Computed properties of Ti3C2F (P-4m2)

The formula and the starting structure were drawn at random, so another structure may well be more stable.

PBE: plane-wave DFT (VASP), gave the structure
PET-OMat-S: machine-learned potential, relaxed for itself
r2SCAN: meta-GGA DFT (VASP), at the PBE geometry

Computing times, on virtual CPUs of a shared server
Method | k-points | One run
PBE (VASP) | 13×13×5 | 92 s on 1 CPU
r2SCAN (VASP) | 13×13×5 | 4 min on 1 CPU
PET-OMat-S | n/a | 1 s on 1 CPU
One run is the wall time to compute the 6-atom cell from scratch, at fixed geometry with those k-points, plus any analysis of its bands, orbitals and charges, which differs between methods.

The density of states is a broadened average over interpolated bands, and can be 20% or more from the value at the Fermi level itself. The formation energy's elemental references include diamond-cubic C.

The crystal is tetragonal (P-4m2). Its primitive cell in POSCAR format:
Ti3C2F
1.0
2.9313 0 0
0 2.9313 0
0 0 8.171
C F Ti
2 1 3
Direct
0.5 0 0.6944
0 0.5 0.3056
0 0 0
0.5 0 0.2122
0 0 0.5
0 0.5 0.7878

Property | Method and value
Formation energy (eV/atom) | PBE gives −0.891
Volume per atom (Å³) | PBE gives 11.70, PET-OMat-S gives 11.59
Bulk modulus (GPa) | PET-OMat-S gives 140
Density of states at E_F (states/eV per atom) | PBE gives 0.83, r2SCAN gives 0.76

It has no band gap in PBE, and the states at the Fermi level are mainly Ti d.

At 0 K, PET-OMat-S finds it unstable, with imaginary vibration in a supercell of 24 atoms (down to 51i cm⁻¹).